Relaxed structures: R-3m MgAl2Se4(0001) on P-4m2 AlInP2(100) [zincblende (110)]

10 cells of MgAl2Se4(0001) on 6 of AlInP2(100), with [10-10] along [011]; the film is strained by +3.6% and +1.3% in the plane and −1.1% along its normal. The learned potential PET-MAD placed the film on the substrate, for up to three pairs of terminations. DFT then relaxed up to 6 Å on each side of the interface, with the rest of the substrate held and the rest of the film rigid, and the same atoms of each slab alone.

The interface (70 Al, 30 In, 20 Mg, 60 P and 80 Se atoms), relaxed in r2SCAN+rVV10:
260
Lattice="3.9996 5.688 0 -15.9985 11.3759 0 0 0 57.6" pbc="T T F"
P -0.003 1.447 6.929
P -8.002 7.135 6.929
P -4.002 7.135 6.929
P -0.003 7.135 6.929
P -12.002 12.823 6.929
P -8.002 12.823 6.929
Al -2.002 2.474 7.603
Al -10.001 8.162 7.603
Al -6.002 8.162 7.603
Al -2.002 8.162 7.603
Al -14.001 13.85 7.603
Al -10.001 13.85 7.603
In 0.002 0.021 9.054
In -7.998 5.709 9.054
In -3.998 5.709 9.054
In 0.002 5.709 9.054
In -11.997 11.397 9.054
In -7.998 11.397 9.054
P -2 4.163 9.221
P 2 4.163 9.221
P -9.999 9.851 9.221
P -5.999 9.851 9.221
P -2 9.851 9.221
P -9.999 15.539 9.221
P 0.001 1.526 11.141
P -7.998 7.214 11.141
P -3.999 7.214 11.141
P 0.001 7.214 11.141
P -11.998 12.902 11.141
P -7.998 12.902 11.141
Al -1.999 2.829 11.198
Al -9.998 8.517 11.198
Al -5.998 8.517 11.198
Al -1.998 8.517 11.198
Al -13.997 14.204 11.198
Al -9.998 14.204 11.198
In 0 0 13.17
P -2 4.138 13.17
P 2 4.138 13.17
In -7.999 5.688 13.17
In -4 5.688 13.17
In 0 5.688 13.17
P -9.999 9.826 13.17
P -5.999 9.826 13.17
P -2 9.826 13.17
In -11.999 11.376 13.17
In -7.999 11.376 13.17
P -9.999 15.514 13.17
P 0 1.55 15.17
Al -2 2.844 15.17
Al 2 2.844 15.17
P -7.999 7.238 15.17
P -4 7.238 15.17
P 0 7.238 15.17
Al -9.999 8.532 15.17
Al -5.999 8.532 15.17
Al -2 8.532 15.17
P -11.999 12.925 15.17
P -7.999 12.925 15.17
Al -9.999 14.22 15.17
In 0 0 17.17
P -2 4.138 17.17
P 2 4.138 17.17
In -7.999 5.688 17.17
In -4 5.688 17.17
In 0 5.688 17.17
P -9.999 9.826 17.17
P -5.999 9.826 17.17
P -2 9.826 17.17
In -11.999 11.376 17.17
In -7.999 11.376 17.17
P -9.999 15.514 17.17
P 0 1.55 19.169
Al -2 2.844 19.169
Al 2 2.844 19.169
P -7.999 7.238 19.169
P -4 7.238 19.169
P 0 7.238 19.169
Al -9.999 8.532 19.169
Al -5.999 8.532 19.169
Al -2 8.532 19.169
P -11.999 12.925 19.169
P -7.999 12.925 19.169
Al -9.999 14.22 19.169
P -2.001 4.121 21.172
P 1.999 4.126 21.16
In -4.007 5.675 21.154
In -0.002 5.684 21.157
P -9.998 9.803 21.179
P -6.007 9.807 21.173
P -2.01 9.804 21.172
In -11.995 11.364 21.155
In -8.002 11.373 21.164
In -4.006 11.369 21.159
P -10 15.494 21.181
In -11.996 17.06 21.16
P 0.007 1.554 23.188
Al -1.996 2.858 23.212
P -8.007 7.229 23.193
P -4.021 7.228 23.183
P -0.001 7.25 23.18
Al -9.999 8.542 23.225
Al -6.015 8.541 23.212
Al -2.022 8.528 23.203
P -11.989 12.92 23.183
P -7.998 12.926 23.194
Al -13.985 14.227 23.185
Al -9.993 14.228 23.226
In -4.029 5.295 24.767
In 0.011 5.313 24.754
In -11.996 10.998 24.779
In -8.016 11.012 24.804
In -4.021 10.993 24.79
In -11.98 16.691 24.782
P 2.014 3.947 25.26
P -2 3.978 25.282
P -10.002 9.636 25.313
P -6.027 9.638 25.294
P -2.027 9.613 25.291
P -9.99 15.326 25.315
Se -8.488 7.218 28.521
Se -8.107 11.225 28.534
Se -11.347 13.457 28.53
Se -2.111 2.653 28.605
Se 1.461 4.396 28.639
Se -5.266 4.989 28.613
Se -1.699 6.661 28.563
Se -4.851 8.937 28.587
Se -11.728 9.502 28.562
Se -14.955 11.774 28.553
Al -7.15 9.12 29.539
Al -0.805 4.567 29.605
Al 2.793 6.272 29.625
Al -3.951 6.866 29.617
Al -0.372 8.55 29.588
Al -3.556 10.841 29.59
Al -10.401 11.389 29.567
Al -6.771 13.11 29.557
Al -13.605 13.656 29.575
Al -10.007 15.355 29.55
Se -7.23 9.088 31.836
Se -10.039 15.337 31.848
Se -0.842 4.535 31.892
Se 2.775 6.238 31.908
Se -4.019 6.815 31.901
Se -0.436 8.513 31.877
Se -3.625 10.801 31.879
Se -10.422 11.36 31.861
Se -6.821 13.066 31.851
Se -13.63 13.625 31.867
Mg -2.151 2.648 33.277
Mg 1.448 4.354 33.277
Mg -5.351 4.923 33.277
Mg -1.751 6.629 33.277
Mg -8.551 7.198 33.277
Mg -4.951 8.904 33.277
Mg -11.75 9.473 33.277
Mg -8.151 11.18 33.277
Mg -14.95 11.748 33.277
Mg -11.35 13.455 33.277
Se 0.129 2.468 34.679
Se -3.071 4.743 34.679
Se 0.528 6.45 34.679
Se -6.271 7.018 34.679
Se -2.671 8.725 34.679
Se -9.471 9.294 34.679
Se -5.871 11 34.679
Se -12.67 11.569 34.679
Se -9.071 13.275 34.679
Se -12.27 15.55 34.679
Al 0.106 2.45 36.97
Al -3.094 4.725 36.97
Al 0.506 6.431 36.97
Al -6.294 7 36.97
Al -2.694 8.707 36.97
Al -9.493 9.275 36.97
Al -5.894 10.982 36.97
Al -12.693 11.551 36.97
Al -9.093 13.257 36.97
Al -12.293 15.532 36.97
Se -2.171 2.633 37.982
Se 1.428 4.339 37.982
Se -5.371 4.908 37.982
Se -1.771 6.614 37.982
Se -8.571 7.183 37.982
Se -4.971 8.889 37.982
Se -11.771 9.458 37.982
Se -8.171 11.165 37.982
Se -14.97 11.733 37.982
Se -11.37 13.44 37.982
Se 0.135 2.476 41.28
Se -3.064 4.752 41.28
Se 0.536 6.458 41.28
Se -6.264 7.027 41.28
Se -2.664 8.733 41.28
Se -9.464 9.302 41.28
Se -5.864 11.008 41.28
Se -12.663 11.577 41.28
Se -9.064 13.284 41.28
Se -12.263 15.559 41.28
Al -2.14 2.658 42.292
Al 1.46 4.365 42.292
Al -5.34 4.933 42.292
Al -1.74 6.64 42.292
Al -8.539 7.209 42.292
Al -4.94 8.915 42.292
Al -11.739 9.484 42.292
Al -8.139 11.19 42.292
Al -14.939 11.759 42.292
Al -11.339 13.465 42.292
Se -2.165 2.638 44.582
Se 1.435 4.344 44.582
Se -5.364 4.913 44.582
Se -1.765 6.619 44.582
Se -8.564 7.188 44.582
Se -4.965 8.895 44.582
Se -11.764 9.463 44.582
Se -8.164 11.17 44.582
Se -14.963 11.738 44.582
Se -11.364 13.445 44.582
Mg 0.115 2.458 45.986
Mg -3.084 4.733 45.986
Mg 0.515 6.44 45.986
Mg -6.284 7.008 45.986
Mg -2.684 8.715 45.986
Mg -9.484 9.284 45.986
Mg -5.884 10.99 45.986
Mg -12.684 11.559 45.986
Mg -9.084 13.265 45.986
Mg -12.284 15.54 45.986
Se -0.806 4.551 47.389
Se 2.793 6.257 47.389
Se -4.006 6.826 47.389
Se -0.406 8.532 47.389
Se -7.206 9.101 47.389
Se -3.606 10.807 47.389
Se -10.405 11.376 47.389
Se -6.806 13.083 47.389
Se -13.605 13.651 47.389
Se -10.005 15.358 47.389
Al -0.856 4.501 49.678
Al 2.744 6.207 49.678
Al -4.055 6.776 49.678
Al -0.456 8.483 49.678
Al -7.255 9.051 49.678
Al -3.655 10.758 49.678
Al -10.455 11.326 49.678
Al -6.855 13.033 49.678
Al -13.654 13.602 49.678
Al -10.055 15.308 49.678
Se 0.069 2.41 50.695
Se -3.131 4.685 50.695
Se 0.469 6.391 50.695
Se -6.33 6.96 50.695
Se -2.731 8.666 50.695
Se -9.53 9.235 50.695
Se -5.93 10.942 50.695
Se -12.73 11.51 50.695
Se -9.13 13.217 50.695
Se -12.33 15.492 50.695

The strained slab of R-3m MgAl2Se4(0001) alone (40 Al, 20 Mg and 80 Se atoms), relaxed in r2SCAN+rVV10:
140
Lattice="3.9996 5.688 0 -15.9985 11.3759 0 0 0 35.84" pbc="T T F"
Se -2.107 2.68 6.859
Se 1.493 4.387 6.856
Se -5.307 4.955 6.857
Se -1.707 6.662 6.856
Se -8.506 7.231 6.855
Se -4.906 8.938 6.855
Se -11.704 9.505 6.856
Se -8.105 11.212 6.856
Se -14.904 11.781 6.859
Se -11.306 13.488 6.857
Al -0.781 4.57 7.875
Al 2.819 6.276 7.875
Al -3.981 6.846 7.874
Al -0.382 8.552 7.875
Al -7.18 9.119 7.874
Al -3.582 10.828 7.873
Al -10.379 11.396 7.874
Al -6.779 13.101 7.874
Al -13.58 13.672 7.875
Al -9.978 15.376 7.874
Se -0.834 4.537 10.162
Se 2.766 6.243 10.162
Se -4.034 6.812 10.162
Se -0.434 8.518 10.162
Se -7.233 9.087 10.163
Se -3.634 10.794 10.162
Se -10.433 11.363 10.162
Se -6.833 13.069 10.162
Se -13.632 13.638 10.162
Se -10.033 15.344 10.163
Mg -2.156 2.651 11.567
Mg 1.443 4.358 11.567
Mg -5.356 4.926 11.567
Mg -1.757 6.633 11.567
Mg -8.556 7.202 11.567
Mg -4.956 8.908 11.567
Mg -11.755 9.477 11.567
Mg -8.156 11.183 11.567
Mg -14.955 11.752 11.567
Mg -11.355 13.458 11.567
Se 0.123 2.472 12.969
Se -3.076 4.747 12.969
Se 0.523 6.453 12.969
Se -6.276 7.022 12.969
Se -2.676 8.728 12.969
Se -9.476 9.297 12.969
Se -5.876 11.004 12.969
Se -12.675 11.572 12.969
Se -9.076 13.279 12.969
Se -12.275 15.554 12.969
Al 0.1 2.453 15.26
Al -3.099 4.729 15.26
Al 0.5 6.435 15.26
Al -6.299 7.004 15.26
Al -2.699 8.71 15.26
Al -9.499 9.279 15.26
Al -5.899 10.985 15.26
Al -12.698 11.554 15.26
Al -9.099 13.26 15.26
Al -12.298 15.536 15.26
Se -2.177 2.636 16.272
Se 1.423 4.343 16.272
Se -5.376 4.912 16.272
Se -1.777 6.618 16.272
Se -8.576 7.187 16.272
Se -4.976 8.893 16.272
Se -11.776 9.462 16.272
Se -8.176 11.168 16.272
Se -14.975 11.737 16.272
Se -11.376 13.443 16.272
Se 0.13 2.48 19.57
Se -3.069 4.755 19.57
Se 0.53 6.461 19.57
Se -6.269 7.03 19.57
Se -2.669 8.737 19.57
Se -9.469 9.305 19.57
Se -5.869 11.012 19.57
Se -12.668 11.581 19.57
Se -9.069 13.287 19.57
Se -12.268 15.562 19.57
Al -2.145 2.662 20.582
Al 1.455 4.368 20.582
Al -5.345 4.937 20.582
Al -1.745 6.643 20.582
Al -8.544 7.212 20.582
Al -4.945 8.918 20.582
Al -11.744 9.487 20.582
Al -8.145 11.194 20.582
Al -14.944 11.762 20.582
Al -11.344 13.469 20.582
Se -2.17 2.641 22.872
Se 1.43 4.348 22.872
Se -5.37 4.916 22.872
Se -1.77 6.623 22.872
Se -8.569 7.192 22.872
Se -4.97 8.898 22.872
Se -11.769 9.467 22.872
Se -8.169 11.173 22.872
Se -14.969 11.742 22.872
Se -11.369 13.448 22.872
Mg 0.11 2.462 24.275
Mg -3.09 4.737 24.275
Mg 0.51 6.443 24.275
Mg -6.289 7.012 24.275
Mg -2.69 8.718 24.275
Mg -9.489 9.287 24.275
Mg -5.889 10.993 24.275
Mg -12.689 11.562 24.275
Mg -9.089 13.269 24.275
Mg -12.289 15.544 24.275
Se -0.812 4.554 25.679
Se 2.788 6.26 25.679
Se -4.011 6.829 25.679
Se -0.412 8.536 25.679
Se -7.211 9.104 25.679
Se -3.611 10.811 25.679
Se -10.411 11.38 25.679
Se -6.811 13.086 25.679
Se -13.61 13.655 25.679
Se -10.011 15.361 25.679
Al -0.861 4.505 27.968
Al 2.739 6.211 27.968
Al -4.06 6.78 27.968
Al -0.461 8.486 27.968
Al -7.26 9.055 27.968
Al -3.66 10.761 27.968
Al -10.46 11.33 27.968
Al -6.86 13.036 27.968
Al -13.659 13.605 27.968
Al -10.06 15.312 27.968
Se 0.064 2.413 28.985
Se -3.136 4.688 28.985
Se 0.464 6.395 28.985
Se -6.335 6.963 28.985
Se -2.736 8.67 28.985
Se -9.535 9.239 28.985
Se -5.936 10.945 28.985
Se -12.735 11.514 28.985
Se -9.135 13.22 28.985
Se -12.335 15.495 28.985

The interface (70 Al, 30 In, 20 Mg, 60 P and 80 Se atoms), relaxed in r2SCAN+rVV10:
260
Lattice="3.9996 5.688 0 -15.9985 11.3759 0 0 0 57.6" pbc="T T F"
P -2.005 3.938 6.876
P 1.995 3.938 6.876
P -10.004 9.625 6.876
P -6.004 9.625 6.876
P -2.005 9.625 6.876
P -10.004 15.313 6.876
In -4.005 5.266 7.458
In -0.006 5.266 7.458
In -12.005 10.954 7.458
In -8.005 10.954 7.458
In -4.005 10.954 7.458
In -12.005 16.642 7.458
P 0 1.528 9.014
Al -1.999 2.82 8.965
P -8 7.216 9.014
P -4 7.216 9.014
P 0 7.216 9.014
Al -9.998 8.508 8.965
Al -5.999 8.508 8.965
Al -1.999 8.508 8.965
P -11.999 12.904 9.014
P -8 12.904 9.014
Al -13.998 14.196 8.965
Al -9.998 14.196 8.965
P -1.998 4.105 11.007
P 2.001 4.105 11.007
P -9.998 9.793 11.007
P -5.998 9.793 11.007
P -1.999 9.793 11.007
P -9.998 15.481 11.007
In -3.997 5.67 11.054
In 0.002 5.67 11.054
In -11.996 11.358 11.054
In -7.997 11.358 11.054
In -3.997 11.358 11.054
In -11.996 17.046 11.054
P 0 1.55 13.022
Al -2 2.844 13.022
Al 2 2.844 13.022
P -7.999 7.238 13.022
P -4 7.238 13.022
P 0 7.238 13.022
Al -9.999 8.532 13.022
Al -5.999 8.532 13.022
Al -2 8.532 13.022
P -11.999 12.925 13.022
P -7.999 12.925 13.022
Al -9.999 14.22 13.022
In 0 0 15.022
P -2 4.138 15.022
P 2 4.138 15.022
In -7.999 5.688 15.022
In -4 5.688 15.022
In 0 5.688 15.022
P -9.999 9.826 15.022
P -5.999 9.826 15.022
P -2 9.826 15.022
In -11.999 11.376 15.022
In -7.999 11.376 15.022
P -9.999 15.514 15.022
P 0 1.55 17.022
Al -2 2.844 17.022
Al 2 2.844 17.022
P -7.999 7.238 17.022
P -4 7.238 17.022
P 0 7.238 17.022
Al -9.999 8.532 17.022
Al -5.999 8.532 17.022
Al -2 8.532 17.022
P -11.999 12.925 17.022
P -7.999 12.925 17.022
Al -9.999 14.22 17.022
In 0 0 19.022
P -2 4.138 19.022
P 2 4.138 19.022
In -7.999 5.688 19.022
In -4 5.688 19.022
In 0 5.688 19.022
P -9.999 9.826 19.022
P -5.999 9.826 19.022
P -2 9.826 19.022
In -11.999 11.376 19.022
In -7.999 11.376 19.022
P -9.999 15.514 19.022
P -0.003 1.532 21.036
Al -2.004 2.829 20.99
P -0.003 7.216 21.048
Al -9.999 8.52 20.998
Al -6 8.512 20.992
Al -2.006 8.513 20.992
P -7.998 12.905 21.045
Al -13.998 14.202 20.99
Al -9.996 14.205 20.994
P -8.003 7.214 21.05
P -4.003 7.211 21.051
P -11.997 12.902 21.055
P -2.006 4.165 22.968
P 1.988 4.161 22.968
P -6.001 9.837 22.975
P -9.993 9.858 22.977
P -2.017 9.85 22.967
P -9.993 15.546 22.968
In -0.006 0.016 23.102
In -8.01 5.715 23.138
In -4.013 5.707 23.137
In -0.01 5.714 23.133
In -7.985 11.402 23.127
In -11.992 11.407 23.151
Al -2.006 2.475 24.58
Al -9.99 8.173 24.595
Al -6.005 8.159 24.603
Al -2.021 8.171 24.589
Al -14 13.848 24.583
Al -9.991 13.866 24.591
P -0.005 1.425 25.23
P -0.017 7.157 25.243
P -7.986 12.831 25.247
P -8.005 7.132 25.272
P -4.007 7.124 25.27
P -11.989 12.847 25.273
Se -3.04 4.288 28.581
Se 0.574 5.984 28.634
Se -6.246 6.567 28.591
Se -2.633 8.291 28.599
Se -9.492 8.835 28.572
Se -5.876 10.535 28.561
Se -12.686 11.085 28.587
Se -9.106 12.812 28.626
Se -12.277 15.094 28.598
Se 0.154 2.033 28.665
Al -2.127 2.206 29.629
Al -5.313 4.489 29.611
Al -1.711 6.182 29.6
Al -8.536 6.738 29.578
Al -4.927 8.46 29.6
Al -11.767 9.01 29.616
Al -8.153 10.719 29.596
Al -14.94 11.283 29.618
Al -11.373 12.985 29.611
Al 1.473 3.912 29.657
Se -2.189 2.169 31.917
Se 1.421 3.872 31.941
Se -5.378 4.442 31.902
Se -1.788 6.148 31.894
Se -8.588 6.714 31.876
Se -4.98 8.426 31.894
Se -11.782 8.986 31.909
Se -8.183 10.689 31.892
Se -14.985 11.258 31.909
Se -11.396 12.967 31.904
Mg 0.092 1.985 33.306
Mg -3.107 4.26 33.306
Mg 0.492 5.967 33.306
Mg -6.307 6.535 33.306
Mg -2.708 8.242 33.306
Mg -9.507 8.81 33.306
Mg -5.907 10.517 33.306
Mg -12.707 11.086 33.306
Mg -9.107 12.792 33.306
Mg -12.307 15.067 33.306
Se -0.828 4.081 34.708
Se 2.772 5.787 34.708
Se -4.028 6.356 34.708
Se -0.428 8.062 34.708
Se -7.227 8.631 34.708
Se -3.628 10.337 34.708
Se -10.427 10.906 34.708
Se -6.827 12.613 34.708
Se -13.627 13.181 34.708
Se -10.027 14.888 34.708
Al -0.851 4.062 36.999
Al 2.749 5.769 36.999
Al -4.05 6.338 36.999
Al -0.451 8.044 36.999
Al -7.25 8.613 36.999
Al -3.65 10.319 36.999
Al -10.45 10.888 36.999
Al -6.85 12.594 36.999
Al -13.649 13.163 36.999
Al -10.05 14.869 36.999
Se 0.072 1.97 38.011
Se -3.128 4.245 38.011
Se 0.472 5.952 38.011
Se -6.327 6.52 38.011
Se -2.728 8.227 38.011
Se -9.527 8.796 38.011
Se -5.927 10.502 38.011
Se -12.727 11.071 38.011
Se -9.127 12.777 38.011
Se -12.327 15.052 38.011
Se -0.821 4.089 41.309
Se 2.779 5.795 41.309
Se -4.02 6.364 41.309
Se -0.421 8.07 41.309
Se -7.22 8.639 41.309
Se -3.62 10.346 41.309
Se -10.42 10.914 41.309
Se -6.82 12.621 41.309
Se -13.62 13.19 41.309
Se -10.02 14.896 41.309
Al 0.103 1.995 42.321
Al -3.096 4.271 42.321
Al 0.504 5.977 42.321
Al -6.296 6.546 42.321
Al -2.696 8.252 42.321
Al -9.496 8.821 42.321
Al -5.896 10.527 42.321
Al -12.695 11.096 42.321
Al -9.096 12.803 42.321
Al -12.295 15.078 42.321
Se 0.079 1.975 44.611
Se -3.121 4.25 44.611
Se 0.479 5.957 44.611
Se -6.321 6.525 44.611
Se -2.721 8.232 44.611
Se -9.521 8.801 44.611
Se -5.921 10.507 44.611
Se -12.72 11.076 44.611
Se -9.12 12.782 44.611
Se -12.32 15.057 44.611
Mg -0.841 4.071 46.014
Mg 2.759 5.777 46.014
Mg -4.041 6.346 46.014
Mg -0.441 8.052 46.014
Mg -7.24 8.621 46.014
Mg -3.641 10.327 46.014
Mg -10.44 10.896 46.014
Mg -6.84 12.602 46.014
Mg -13.64 13.171 46.014
Mg -10.04 14.878 46.014
Se -2.163 2.181 47.418
Se 1.437 3.888 47.418
Se -5.362 4.457 47.418
Se -1.763 6.163 47.418
Se -8.562 6.732 47.418
Se -4.962 8.438 47.418
Se -11.762 9.007 47.418
Se -8.162 10.713 47.418
Se -14.961 11.282 47.418
Se -11.362 12.989 47.418
Al -2.212 2.132 49.707
Al 1.388 3.838 49.707
Al -5.412 4.407 49.707
Al -1.812 6.114 49.707
Al -8.611 6.682 49.707
Al -5.011 8.389 49.707
Al -11.811 8.957 49.707
Al -8.211 10.664 49.707
Al -15.011 11.233 49.707
Al -11.411 12.939 49.707
Se -0.887 4.022 50.724
Se 2.712 5.729 50.724
Se -4.087 6.297 50.724
Se -0.487 8.004 50.724
Se -7.287 8.572 50.724
Se -3.687 10.279 50.724
Se -10.486 10.848 50.724
Se -6.887 12.554 50.724
Se -13.686 13.123 50.724
Se -10.086 14.829 50.724
